Relaxed structures: Sc2Mn4SiGeC2

Shear strain was applied to Sc2Mn4SiGeC2 between [100] and [001]. The strain is the decrease of the right angle between them, in hundredths of a radian. Indices refer to the conventional cell of the ordered crystal (Amm2). Only the atoms relaxed in the strained cells.

Sc2Mn4SiGeC2 (Amm2), +2.25% shear strain between [100] and [001], spin-polarized, relaxed in r2SCAN:
{"group": "Cm", "cell": {"a": 10.593, "b": 3.538, "c": 6.98, "beta": 91.29}, "sites": [["C", "2a", 0.4988, 0.5, 0.5015], ["C", "2a", 0.4992, 0.5, 0.9985], ["Ge", "2a", 0.2421, 0.5, 0.2498], ["Mn", "2a", 0.1645, 0, 0.4462], ["Mn", "2a", 0.166, 0, 0.0513], ["Mn", "2a", 0.3339, 0.5, 0.9377], ["Mn", "2a", 0.3348, 0.5, 0.5651], ["Sc", "2a", 0.0363, 0.5, 0.7504], ["Sc", "2a", 0.4651, 0, 0.2491], ["Si", "2a", 0.2594, 0, 0.7505]]}

Sc2Mn4SiGeC2 (Amm2), +2.25% shear strain between [100] and [001], spin-polarized, relaxed in PBEsol:
{"group": "Cm", "cell": {"a": 10.392, "b": 3.491, "c": 6.9, "beta": 91.29}, "sites": [["C", "2a", 0.4993, 0.5, 0.502], ["C", "2a", 0.4996, 0.5, 0.9979], ["Ge", "2a", 0.2441, 0.5, 0.2501], ["Mn", "2a", 0.1651, 0, 0.4434], ["Mn", "2a", 0.1668, 0, 0.0538], ["Mn", "2a", 0.3328, 0.5, 0.9359], ["Mn", "2a", 0.3339, 0.5, 0.5673], ["Sc", "2a", 0.0375, 0.5, 0.7506], ["Sc", "2a", 0.4638, 0, 0.249], ["Si", "2a", 0.2571, 0, 0.7501]]}

Sc2Mn4SiGeC2 (Amm2), +4.5% shear strain between [100] and [001], spin-polarized, relaxed in r2SCAN:
{"group": "Cm", "cell": {"a": 10.595, "b": 3.538, "c": 6.981, "beta": 92.58}, "sites": [["C", "2a", 0.4986, 0.5, 0.5014], ["C", "2a", 0.4995, 0.5, 0.9985], ["Ge", "2a", 0.2422, 0.5, 0.2495], ["Mn", "2a", 0.1637, 0, 0.4449], ["Mn", "2a", 0.1668, 0, 0.0502], ["Mn", "2a", 0.3335, 0.5, 0.939], ["Mn", "2a", 0.3352, 0.5, 0.5664], ["Sc", "2a", 0.0363, 0.5, 0.7507], ["Sc", "2a", 0.4651, 0, 0.2483], ["Si", "2a", 0.2593, 0, 0.751]]}

Sc2Mn4SiGeC2 (Amm2), +4.5% shear strain between [100] and [001], spin-polarized, relaxed in PBEsol:
{"group": "Cm", "cell": {"a": 10.394, "b": 3.491, "c": 6.901, "beta": 92.58}, "sites": [["C", "2a", 0.4991, 0.5, 0.5019], ["C", "2a", 0.4998, 0.5, 0.9979], ["Ge", "2a", 0.2441, 0.5, 0.2503], ["Mn", "2a", 0.1643, 0, 0.442], ["Mn", "2a", 0.1675, 0, 0.0523], ["Mn", "2a", 0.3322, 0.5, 0.9375], ["Mn", "2a", 0.3345, 0.5, 0.5688], ["Sc", "2a", 0.0374, 0.5, 0.7511], ["Sc", "2a", 0.4639, 0, 0.2479], ["Si", "2a", 0.2571, 0, 0.7503]]}

Sc2Mn4SiGeC2 (Amm2), +6.75% shear strain between [100] and [001], spin-polarized, relaxed in r2SCAN:
{"group": "Cm", "cell": {"a": 10.598, "b": 3.538, "c": 6.983, "beta": 93.87}, "sites": [["C", "2a", 0.4984, 0.5, 0.5014], ["C", "2a", 0.4997, 0.5, 0.9984], ["Ge", "2a", 0.2422, 0.5, 0.2493], ["Mn", "2a", 0.1629, 0, 0.4436], ["Mn", "2a", 0.1675, 0, 0.0491], ["Mn", "2a", 0.333, 0.5, 0.9402], ["Mn", "2a", 0.3356, 0.5, 0.5679], ["Sc", "2a", 0.0363, 0.5, 0.7511], ["Sc", "2a", 0.4651, 0, 0.2475], ["Si", "2a", 0.2592, 0, 0.7516]]}

Sc2Mn4SiGeC2 (Amm2), +6.75% shear strain between [100] and [001], spin-polarized, relaxed in PBEsol:
{"group": "Cm", "cell": {"a": 10.397, "b": 3.491, "c": 6.904, "beta": 93.87}, "sites": [["C", "2a", 0.499, 0.5, 0.5019], ["C", "2a", 0.5, 0.5, 0.9978], ["Ge", "2a", 0.2443, 0.5, 0.2504], ["Mn", "2a", 0.1634, 0, 0.4405], ["Mn", "2a", 0.1683, 0, 0.0509], ["Mn", "2a", 0.3316, 0.5, 0.939], ["Mn", "2a", 0.3352, 0.5, 0.5704], ["Sc", "2a", 0.0372, 0.5, 0.7517], ["Sc", "2a", 0.4641, 0, 0.2469], ["Si", "2a", 0.257, 0, 0.7505]]}
